Relaxed structures: Fm-3m CaF2(110) on P4/nmm Ba2OTe(001)

6 cells of CaF2(110) on 5 of Ba2OTe(001), with [1-10] along [120]; the film is strained by +3.9% and −2.1% in the plane and −0.1% along its normal. The learned potential PET-MAD placed the film on the substrate, for up to three pairs of terminations. DFT then relaxed up to 6 Å on each side of the interface, with the rest of the substrate held and the rest of the film rigid, and the same atoms of each slab alone.

The interface (40 Ba, 60 Ca, 120 F, 20 O and 20 Te atoms), relaxed in r2SCAN+rVV10:
260
Lattice="5.0417 10.0835 0 -10.0835 5.0417 0 0 0 50.4" pbc="T T F"
Ba -5.038 2.524 6.91
Ba 0.003 2.524 6.91
Ba -5.038 7.565 6.91
Ba 0.003 7.565 6.91
Ba -5.038 12.607 6.91
Te -7.561 5.045 7.231
Te -2.519 5.045 7.231
Te 2.523 5.045 7.231
Te -2.519 10.087 7.231
Te 2.523 10.087 7.231
O -5.037 2.526 9.29
O 0.005 2.526 9.29
O -5.037 7.567 9.29
O 0.005 7.567 9.29
O -5.037 12.609 9.29
Ba -2.528 2.521 10.191
Ba -5.048 5.042 10.196
Ba -0.006 5.042 10.196
Ba -7.57 7.563 10.191
Ba -2.528 7.563 10.191
Ba 2.514 7.563 10.191
Ba -5.048 10.083 10.196
Ba -0.006 10.083 10.196
Ba 5.036 10.083 10.196
Ba -2.528 12.605 10.191
O -7.563 5.042 11.072
O -2.521 5.042 11.072
O 2.521 5.042 11.072
O -2.521 10.084 11.072
O 2.521 10.084 11.072
Te -5.042 2.521 13.157
Te 0 2.521 13.157
Te -5.042 7.563 13.157
Te 0 7.563 13.157
Te -5.042 12.604 13.157
Ba -7.563 5.042 13.511
Ba -2.521 5.042 13.511
Ba 2.521 5.042 13.511
Ba -2.521 10.084 13.511
Ba 2.521 10.084 13.511
Ba -5.042 2.521 16.825
Ba 0 2.521 16.825
Ba -5.042 7.563 16.825
Ba 0 7.563 16.825
Ba -5.042 12.604 16.825
Te -7.563 5.042 17.179
Te -2.521 5.042 17.179
Te 2.521 5.042 17.179
Te -2.521 10.084 17.179
Te 2.521 10.084 17.179
O -5.042 2.521 19.264
O 0 2.521 19.264
O -5.042 7.563 19.264
O 0 7.563 19.264
O -5.042 12.604 19.264
Ba -10.055 5.033 20.073
Ba -5.072 5.052 20.071
Ba 2.518 7.516 20.116
Ba -2.52 7.62 20.126
Ba -2.522 2.519 20.204
Ba -0.049 5.044 20.178
Ba -7.58 7.62 20.169
Ba 0.043 10.082 20.189
Ba -2.508 12.543 20.167
Ba -5.047 10.083 20.275
O -7.561 5.034 21.003
O -2.608 5.12 21.047
O 2.601 10.012 21.038
O 2.485 5.066 21.098
O -2.495 10.068 21.117
Te -0.007 7.577 23.014
Te -0.113 2.638 23.096
Te 0.131 12.48 23.117
Te -5.229 7.634 23.171
Te -4.876 12.531 23.177
Ba -7.557 5.042 23.367
Ba -2.745 5.178 23.418
Ba 2.748 9.949 23.42
Ba 2.297 5.045 23.571
Ba -2.324 10.105 23.596
F 2.001 8.912 26.049
F -6.417 4.552 26.106
F -8.747 5.677 26.107
F -2.05 6.394 26.061
F -7.094 9.177 26.125
F -3.028 11.163 26.139
F 0.447 5.334 26.198
Ca -0.021 7.64 26.219
F -0.505 9.939 26.178
F -1.433 1.9 26.327
F -3.663 3.355 26.305
Ca -6.656 6.866 26.329
Ca 1.483 11.149 26.397
Ca -3.476 13.47 26.36
Ca -1.546 4.176 26.451
F -4.674 7.964 26.47
Ca -5.067 10.183 26.454
F -5.46 12.402 26.481
Ca -0.019 1.317 28.044
Ca -5.081 3.908 28.039
Ca 1.678 4.721 28.092
F 1.242 7.07 28.084
Ca -3.355 7.204 28.114
F -7.97 7.445 28.092
Ca 3.294 8.112 28.117
F -1.294 8.231 28.085
Ca -1.725 10.579 28.086
F -2.165 12.9 28.111
F -0.36 3.616 28.219
F -2.875 4.939 28.207
F -5.478 6.143 28.162
F -3.774 9.601 28.245
F 2.812 10.371 28.192
F -6.363 10.753 28.24
F 0.31 11.692 28.184
F -4.66 14.209 28.177
F -1.287 1.968 30.049
F -3.816 3.254 30.047
F -6.331 4.488 30.042
F 0.414 5.363 30.031
F -8.851 5.786 30.043
F -4.639 7.848 30.047
F -0.469 9.952 30.025
F -5.503 12.503 30.049
Ca -1.704 4.287 30.101
F -2.118 6.621 30.081
Ca -6.751 6.808 30.069
Ca -0.029 7.655 30.055
F 2.06 8.691 30.078
F -7.188 9.098 30.073
Ca -5.07 10.177 30.104
Ca 1.645 11.023 30.089
F -2.954 11.252 30.077
Ca -3.39 13.544 30.076
Ca -0.03 1.354 31.971
F -0.459 3.67 31.97
Ca -5.072 3.874 31.971
Ca 1.651 4.715 31.971
F -2.961 4.92 31.97
F -5.501 6.191 31.97
F 1.222 7.031 31.97
Ca -3.391 7.236 31.971
F -8.003 7.441 31.97
Ca 3.331 8.076 31.971
F -1.28 8.281 31.97
F -3.82 9.552 31.97
F 2.902 10.392 31.97
Ca -1.711 10.597 31.971
F -6.322 10.802 31.97
F 0.4 11.643 31.97
F -2.14 12.913 31.97
F -4.642 14.164 31.97
F -1.28 1.979 33.887
F -3.82 3.249 33.887
Ca -1.711 4.295 33.887
F -6.322 4.5 33.887
F 0.4 5.34 33.887
F -8.862 5.77 33.887
F -2.14 6.611 33.887
Ca -6.753 6.816 33.887
Ca -0.03 7.656 33.887
F -4.642 7.861 33.887
F 2.081 8.702 33.887
F -7.181 9.132 33.887
F -0.459 9.972 33.887
Ca -5.072 10.177 33.887
Ca 1.651 11.017 33.887
F -2.961 11.222 33.887
F -5.501 12.493 33.887
Ca -3.391 13.538 33.887
Ca -0.03 1.354 35.804
F -0.459 3.67 35.804
Ca -5.072 3.874 35.804
Ca 1.651 4.715 35.804
F -2.961 4.92 35.803
F -5.501 6.191 35.804
F 1.222 7.031 35.804
Ca -3.391 7.236 35.804
F -8.003 7.441 35.803
Ca 3.331 8.076 35.804
F -1.28 8.281 35.803
F -3.82 9.552 35.804
F 2.902 10.392 35.804
Ca -1.711 10.597 35.804
F -6.322 10.802 35.803
F 0.4 11.643 35.803
F -2.14 12.913 35.804
F -4.642 14.164 35.803
F -1.28 1.979 37.72
F -3.82 3.249 37.72
Ca -1.711 4.295 37.721
F -6.322 4.5 37.72
F 0.4 5.34 37.72
F -8.862 5.77 37.72
F -2.14 6.611 37.72
Ca -6.753 6.816 37.721
Ca -0.03 7.656 37.721
F -4.642 7.861 37.72
F 2.081 8.702 37.72
F -7.181 9.132 37.72
F -0.459 9.972 37.72
Ca -5.072 10.177 37.721
Ca 1.651 11.017 37.721
F -2.961 11.222 37.72
F -5.501 12.493 37.72
Ca -3.391 13.538 37.721
Ca -0.029 1.353 39.609
F -0.454 3.667 39.645
Ca -5.071 3.873 39.609
Ca 1.652 4.714 39.609
F -2.958 4.919 39.646
F -5.496 6.188 39.645
F 1.226 7.028 39.645
Ca -3.39 7.235 39.609
F -8 7.44 39.646
Ca 3.332 8.075 39.609
F -1.278 8.28 39.646
F -3.815 9.549 39.645
F 2.907 10.39 39.645
Ca -1.71 10.596 39.609
F -6.32 10.801 39.646
F 0.403 11.641 39.646
F -2.135 12.911 39.645
F -4.639 14.162 39.646
F -1.292 1.985 41.527
F -3.808 3.245 41.524
F -6.333 4.506 41.527
F 0.389 5.346 41.527
F -8.85 5.766 41.524
F -2.128 6.606 41.524
F -4.653 7.867 41.527
F 2.07 8.707 41.527
F -7.169 9.127 41.524
F -0.447 9.967 41.524
F -2.972 11.228 41.527
F -5.489 12.488 41.524
Ca -1.71 4.294 41.646
Ca -6.751 6.815 41.646
Ca -0.029 7.655 41.646
Ca -5.071 10.176 41.646
Ca 1.652 11.016 41.646
Ca -3.39 13.537 41.646
Ca -0.026 1.352 43.283
Ca -5.068 3.873 43.283
Ca 1.654 4.714 43.283
Ca -3.387 7.234 43.283
Ca 3.335 8.075 43.283
Ca -1.707 10.596 43.283
F -0.366 3.624 43.488
F -3.043 4.963 43.484
F -5.407 6.145 43.488
F 1.315 6.985 43.488
F -8.085 7.484 43.484
F -1.362 8.324 43.484
F -3.727 9.506 43.488
F 2.996 10.347 43.488
F -6.404 10.845 43.484
F 0.318 11.685 43.484
F -2.046 12.867 43.488
F -4.723 14.206 43.484

The strained slab of Fm-3m CaF2(110) alone (60 Ca and 120 F atoms), relaxed in r2SCAN+rVV10:
180
Lattice="5.0417 10.0835 0 -10.0835 5.0417 0 0 0 30.72" pbc="T T F"
F -1.363 2.027 6.739
F -3.736 3.213 6.739
F -6.405 4.548 6.739
F 0.317 5.388 6.739
F -8.777 5.734 6.739
F -2.056 6.574 6.738
F -4.724 7.909 6.739
F 1.997 8.749 6.739
F -7.097 9.095 6.738
F -0.374 9.935 6.74
F -3.045 11.27 6.739
F -5.416 12.456 6.74
Ca -1.71 4.301 6.926
Ca -6.752 6.822 6.926
Ca -0.03 7.661 6.926
Ca -5.072 10.182 6.926
Ca 1.651 11.023 6.926
Ca -3.391 13.544 6.926
Ca -0.031 1.36 8.572
Ca -5.072 3.881 8.572
Ca 1.65 4.721 8.572
Ca -3.392 7.242 8.572
Ca 3.331 8.082 8.572
Ca -1.711 10.603 8.572
F -0.448 3.67 8.687
F -2.974 4.933 8.686
F -5.49 6.191 8.687
F 1.232 7.031 8.687
F -8.016 7.454 8.686
F -1.293 8.293 8.686
F -3.809 9.552 8.687
F 2.913 10.392 8.687
F -6.335 10.814 8.686
F 0.388 11.655 8.686
F -2.129 12.913 8.687
F -4.654 14.176 8.686
F -1.285 1.987 10.568
F -3.82 3.255 10.568
Ca -1.713 4.301 10.605
F -6.327 4.508 10.568
F 0.396 5.348 10.568
F -8.862 5.776 10.568
F -2.139 6.616 10.568
Ca -6.755 6.822 10.605
Ca -0.032 7.662 10.605
F -4.646 7.869 10.568
F 2.076 8.71 10.568
F -7.181 9.136 10.568
F -0.459 9.977 10.568
Ca -5.074 10.183 10.605
Ca 1.649 11.024 10.605
F -2.966 11.231 10.568
F -5.501 12.498 10.568
Ca -3.393 13.545 10.605
Ca -0.034 1.361 12.488
F -0.462 3.677 12.487
Ca -5.075 3.881 12.488
Ca 1.647 4.722 12.488
F -2.965 4.927 12.487
F -5.504 6.197 12.487
F 1.218 7.038 12.487
Ca -3.395 7.243 12.488
F -8.006 7.448 12.487
Ca 3.328 8.083 12.488
F -1.284 8.288 12.487
F -3.824 9.559 12.487
F 2.899 10.399 12.487
Ca -1.714 10.604 12.488
F -6.326 10.809 12.487
F 0.397 11.65 12.487
F -2.143 12.92 12.487
F -4.645 14.171 12.487
F -1.284 1.986 14.403
F -3.824 3.256 14.404
Ca -1.714 4.302 14.404
F -6.326 4.507 14.403
F 0.397 5.347 14.403
F -8.865 5.777 14.404
F -2.143 6.618 14.404
Ca -6.756 6.822 14.404
Ca -0.034 7.663 14.404
F -4.645 7.868 14.403
F 2.077 8.709 14.403
F -7.185 9.139 14.404
F -0.462 9.979 14.404
Ca -5.075 10.184 14.404
Ca 1.647 11.024 14.404
F -2.965 11.229 14.403
F -5.504 12.5 14.404
Ca -3.395 13.545 14.404
Ca -0.034 1.361 16.321
F -0.462 3.677 16.32
Ca -5.075 3.881 16.321
Ca 1.647 4.722 16.321
F -2.965 4.927 16.32
F -5.504 6.197 16.32
F 1.218 7.038 16.32
Ca -3.395 7.243 16.321
F -8.006 7.448 16.32
Ca 3.328 8.083 16.321
F -1.284 8.288 16.32
F -3.824 9.559 16.32
F 2.899 10.399 16.32
Ca -1.714 10.604 16.321
F -6.326 10.809 16.32
F 0.397 11.65 16.32
F -2.143 12.92 16.32
F -4.645 14.171 16.32
F -1.284 1.986 18.236
F -3.824 3.256 18.237
Ca -1.714 4.302 18.237
F -6.326 4.507 18.236
F 0.397 5.347 18.236
F -8.865 5.777 18.237
F -2.143 6.618 18.237
Ca -6.756 6.822 18.237
Ca -0.034 7.663 18.237
F -4.645 7.868 18.236
F 2.077 8.709 18.236
F -7.185 9.139 18.237
F -0.462 9.979 18.237
Ca -5.075 10.184 18.237
Ca 1.647 11.024 18.237
F -2.965 11.229 18.236
F -5.504 12.5 18.237
Ca -3.395 13.545 18.237
Ca -0.033 1.36 20.125
Ca -5.074 3.881 20.125
Ca 1.648 4.721 20.125
Ca -3.394 7.242 20.125
Ca 3.329 8.082 20.125
Ca -1.713 10.603 20.125
F -0.458 3.674 20.161
F -2.962 4.926 20.162
F -5.499 6.195 20.161
F 1.223 7.036 20.161
F -8.004 7.447 20.162
F -1.281 8.287 20.162
F -3.819 9.556 20.161
F 2.904 10.397 20.161
F -6.323 10.808 20.162
F 0.399 11.648 20.162
F -2.138 12.918 20.161
F -4.643 14.169 20.162
F -1.295 1.992 22.044
F -3.812 3.252 22.041
F -6.337 4.513 22.044
F 0.385 5.353 22.044
F -8.853 5.773 22.041
F -2.131 6.613 22.041
F -4.656 7.874 22.044
F 2.066 8.714 22.044
F -7.173 9.134 22.041
F -0.45 9.974 22.041
F -2.976 11.235 22.044
F -5.492 12.495 22.041
Ca -1.713 4.301 22.162
Ca -6.755 6.822 22.162
Ca -0.033 7.662 22.162
Ca -5.074 10.183 22.162
Ca 1.648 11.023 22.162
Ca -3.394 13.544 22.162
Ca -0.03 1.359 23.799
Ca -5.072 3.88 23.799
Ca 1.651 4.721 23.799
Ca -3.391 7.241 23.799
Ca 3.331 8.082 23.799
Ca -1.71 10.603 23.799
F -0.369 3.631 24.004
F -3.046 4.97 24.001
F -5.411 6.152 24.004
F 1.312 6.992 24.004
F -8.088 7.491 24.001
F -1.366 8.331 24.001
F -3.73 9.513 24.004
F 2.992 10.354 24.004
F -6.408 10.852 24.001
F 0.315 11.692 24.001
F -2.05 12.874 24.004
F -4.727 14.213 24.001
